Relaxed structures: Cmc21 Ca3Ti2O7(100) on Cmcm Ta3N5(110)

2 cells of Ca3Ti2O7(100) on 1 of Ta3N5(110), with [001] along [1-10]; the film is strained by +0.7% and −4.9% in the plane and +2.1% along its normal. The learned potential PET-MAD placed the film on the substrate, for up to three pairs of terminations. DFT then relaxed up to 6 Å on each side of the interface, with the rest of the substrate held and the rest of the film rigid, and the same atoms of each slab alone.

The interface (24 Ca, 70 N, 56 O, 42 Ta and 16 Ti atoms), relaxed in r2SCAN+rVV10:
208
Lattice="5.4743 0 0 0 10.272 0 0 0 57.6" pbc="T T F"
N 0.017 5.902 7.074
N 0.022 9.509 7.076
N 0.725 2.568 7.377
Ta 0.86 7.705 7.61
Ta 1.366 0.642 7.795
Ta 1.364 4.5 7.795
N 2.422 6.398 7.917
N 2.427 9.009 7.912
N 3.302 1.212 8.277
N 3.303 3.927 8.272
Ta 4.069 5.758 8.553
Ta 4.071 9.65 8.555
Ta 4.644 2.568 8.83
N 5.16 7.705 9.101
N 0.367 0.751 9.363
N 0.366 4.384 9.362
N 3.914 5.898 10.668
N 3.913 9.512 10.668
N 4.569 2.568 10.924
Ta 4.955 7.702 11.127
Ta 0.092 0.607 11.355
Ta 0.092 4.526 11.355
N 0.919 6.36 11.708
N 0.922 9.046 11.709
N 1.83 1.224 11.975
N 1.83 3.912 11.975
Ta 2.659 5.753 12.289
Ta 2.659 9.655 12.289
Ta 3.265 2.568 12.518
N 3.649 7.704 12.664
N 4.333 0.757 12.922
N 4.333 4.379 12.922
N 2.53 5.893 14.311
N 2.53 9.515 14.311
N 3.214 2.568 14.57
Ta 3.597 7.704 14.715
Ta 4.203 0.617 14.944
Ta 4.203 4.519 14.944
N 5.033 6.36 15.258
N 5.033 9.048 15.258
N 0.459 1.224 15.599
N 0.459 3.912 15.599
Ta 1.289 5.753 15.913
Ta 1.289 9.655 15.913
Ta 1.895 2.568 16.142
N 2.278 7.704 16.287
N 2.962 0.757 16.546
N 2.962 4.379 16.546
N 1.159 5.893 17.934
N 1.159 9.515 17.934
N 1.843 2.568 18.193
Ta 2.226 7.704 18.338
Ta 2.832 0.617 18.568
Ta 2.832 4.519 18.568
N 3.662 6.36 18.881
N 3.662 9.048 18.881
N 4.563 1.224 19.222
N 4.563 3.912 19.222
Ta 5.392 5.753 19.536
Ta 5.392 9.655 19.536
Ta 0.524 2.568 19.765
N 0.907 7.704 19.91
N 1.591 0.757 20.169
N 1.591 4.379 20.169
N 5.263 5.893 21.558
N 5.263 9.515 21.558
N 0.472 2.568 21.817
Ta 0.856 7.704 21.962
Ta 1.462 0.617 22.191
Ta 1.462 4.519 22.191
N 2.291 6.36 22.505
N 2.291 9.048 22.505
N 3.192 1.224 22.846
N 3.192 3.912 22.846
Ta 4.021 5.753 23.159
Ta 4.021 9.655 23.159
Ta 4.627 2.568 23.389
N 5.011 7.704 23.534
N 0.221 0.757 23.792
N 0.221 4.379 23.792
N 3.892 5.893 25.181
N 3.892 9.515 25.181
N 4.576 2.568 25.44
Ta 4.959 7.704 25.585
Ta 0.091 0.617 25.814
Ta 0.091 4.519 25.814
N 0.921 6.362 26.128
N 0.919 9.047 26.124
N 1.822 1.205 26.434
N 1.821 3.934 26.443
Ta 2.665 5.807 26.82
Ta 2.664 9.603 26.812
Ta 3.207 2.568 26.86
N 3.633 7.706 27.216
N 4.31 0.699 27.403
N 4.313 4.432 27.402
N 3.22 2.564 28.836
N 2.445 5.902 28.866
N 2.436 9.515 28.851
Ta 4.136 0.594 29.425
Ta 4.162 4.583 29.424
Ta 3.418 7.709 29.396
N 0.39 1.247 29.948
N 0.388 3.906 30.032
N 4.908 6.355 30.019
N 4.836 9.096 30.136
Ta 1.964 2.581 30.203
Ta 1.234 9.728 30.526
Ta 1.252 5.674 30.563
N 2.009 7.732 30.809
N 2.812 0.955 30.997
N 2.879 4.186 30.979
O 1.05 5.486 32.537
O 1.004 9.947 32.524
Ca 4.003 9.947 32.733
Ca 4.014 5.085 32.856
O 4.457 2.017 32.982
O 4.188 7.425 33.003
Ca 1.226 2.044 33.11
Ca 1.067 7.657 33.062
O 2.437 3.506 34.349
O 5.151 4.018 34.59
Ti 4.095 2.387 34.669
O 2.374 8.569 34.673
O 5.088 9.187 34.716
Ti 1.308 4.934 34.834
Ti 4.063 7.54 34.8
O 2.818 0.904 34.855
O 2.924 5.994 35.012
Ti 1.28 10.011 34.993
O 0.227 6.54 35.111
O 0.238 1.391 35.173
O 1.252 4.622 36.716
Ca 4.289 4.988 36.722
Ca 4.248 10.179 36.737
Ca 1.587 2.341 36.791
O 3.904 2.696 36.777
Ca 1.603 7.415 36.789
O 3.927 7.864 36.827
O 1.252 9.747 36.802
O 2.936 0.836 38.454
O 0.198 1.365 38.455
O 2.936 5.972 38.454
O 0.198 6.501 38.455
Ti 4.012 2.38 38.733
Ti 1.28 4.95 38.734
Ti 4.012 7.516 38.733
Ti 1.28 10.086 38.734
O 2.418 3.409 38.964
O 5.156 3.931 38.963
O 2.418 8.546 38.964
O 5.156 9.067 38.963
Ca 1.039 2.392 40.525
Ca 3.789 4.943 40.525
Ca 1.039 7.528 40.525
Ca 3.789 10.079 40.525
O 1.408 0.099 40.68
O 4.133 2.112 40.68
O 1.408 5.235 40.68
O 4.133 7.248 40.68
O 1.409 2.669 42.786
O 4.132 4.68 42.786
O 1.409 7.805 42.786
O 4.132 9.816 42.786
Ca 3.787 2.374 42.941
Ca 1.039 4.958 42.94
Ca 3.787 7.51 42.941
Ca 1.039 10.094 42.94
O 2.416 0.84 44.501
O 5.156 1.362 44.502
O 2.416 5.976 44.501
O 5.156 6.498 44.502
Ti 1.279 2.381 44.732
Ti 4.013 4.946 44.731
Ti 1.279 7.516 44.732
Ti 4.013 10.082 44.731
O 2.934 3.404 45.012
O 0.196 3.932 45.011
O 2.934 8.54 45.012
O 0.196 9.068 45.011
O 3.935 0.147 46.675
O 1.201 2.055 46.675
Ca 4.301 2.427 46.667
Ca 1.562 4.906 46.667
O 3.935 5.283 46.675
O 1.201 7.191 46.675
Ca 4.301 7.563 46.667
Ca 1.562 10.042 46.667
O 2.969 3.372 48.361
O 0.231 3.963 48.362
O 2.969 8.508 48.361
O 0.231 9.099 48.362
Ti 1.264 2.384 48.646
Ti 4 4.951 48.645
Ti 1.264 7.52 48.646
Ti 4 10.087 48.645
O 2.39 0.811 48.864
O 5.128 1.39 48.866
O 2.39 5.947 48.864
O 5.128 6.526 48.866
Ca 3.739 2.414 50.371
Ca 1.001 4.921 50.369
Ca 3.739 7.55 50.371
Ca 1.001 10.057 50.369
O 1.426 2.663 50.541
O 4.16 4.675 50.541
O 1.426 7.798 50.541
O 4.16 9.812 50.541

The strained slab of Cmc21 Ca3Ti2O7(100) alone (24 Ca, 56 O and 16 Ti atoms), relaxed in r2SCAN+rVV10:
96
Lattice="5.4743 0 0 0 10.272 0 0 0 30.72" pbc="T T F"
O 1.404 0.094 6.545
O 4.139 2.113 6.546
O 1.403 5.223 6.545
O 4.141 7.242 6.545
Ca 0.978 2.355 6.72
Ca 3.715 4.981 6.72
Ca 0.979 7.485 6.719
Ca 3.716 10.123 6.719
O 2.36 3.37 8.232
O 5.097 3.965 8.233
O 2.361 8.507 8.228
O 5.098 9.101 8.229
Ti 3.978 2.385 8.446
Ti 1.241 4.95 8.446
Ti 3.978 7.521 8.443
Ti 1.241 10.087 8.443
O 2.954 0.8 8.727
O 0.215 1.399 8.726
O 2.953 5.936 8.726
O 0.216 6.535 8.727
Ca 1.549 2.334 10.426
O 3.919 2.714 10.413
O 1.184 4.624 10.413
Ca 4.289 5.002 10.427
Ca 1.549 7.471 10.426
O 3.919 7.85 10.412
O 1.184 9.76 10.412
Ca 4.29 10.136 10.426
O 2.915 0.836 12.082
O 0.177 1.365 12.084
O 2.915 5.972 12.082
O 0.177 6.501 12.084
Ti 3.991 2.38 12.361
Ti 1.259 4.95 12.363
Ti 3.991 7.516 12.361
Ti 1.259 10.086 12.363
O 2.397 3.41 12.593
O 5.135 3.931 12.592
O 2.397 8.546 12.593
O 5.135 9.067 12.592
Ca 1.018 2.392 14.154
Ca 3.768 4.943 14.154
Ca 1.018 7.528 14.154
Ca 3.768 10.079 14.154
O 1.387 0.1 14.308
O 4.112 2.112 14.309
O 1.387 5.236 14.308
O 4.112 7.248 14.309
O 1.388 2.669 16.414
O 4.112 4.68 16.414
O 1.388 7.805 16.414
O 4.112 9.816 16.414
Ca 3.767 2.374 16.57
Ca 1.018 4.958 16.569
Ca 3.767 7.51 16.57
Ca 1.018 10.094 16.569
O 2.395 0.84 18.13
O 5.135 1.362 18.131
O 2.395 5.976 18.13
O 5.135 6.498 18.131
Ti 1.258 2.381 18.361
Ti 3.992 4.947 18.36
Ti 1.258 7.517 18.361
Ti 3.992 10.083 18.36
O 2.914 3.405 18.641
O 0.175 3.932 18.64
O 2.914 8.54 18.641
O 0.175 9.068 18.64
O 3.914 0.147 20.304
O 1.18 2.055 20.304
Ca 4.28 2.427 20.296
Ca 1.541 4.906 20.296
O 3.914 5.283 20.304
O 1.18 7.191 20.304
Ca 4.28 7.563 20.296
Ca 1.541 10.042 20.296
O 2.948 3.372 21.99
O 0.21 3.963 21.991
O 2.948 8.508 21.99
O 0.21 9.099 21.991
Ti 1.243 2.384 22.275
Ti 3.979 4.951 22.274
Ti 1.243 7.52 22.275
Ti 3.979 10.087 22.274
O 2.369 0.811 22.493
O 5.107 1.39 22.495
O 2.369 5.947 22.493
O 5.107 6.526 22.495
Ca 3.718 2.414 24
Ca 0.98 4.921 23.997
Ca 3.718 7.55 24
Ca 0.98 10.057 23.997
O 1.405 2.663 24.169
O 4.139 4.676 24.17
O 1.405 7.799 24.169
O 4.139 9.812 24.17
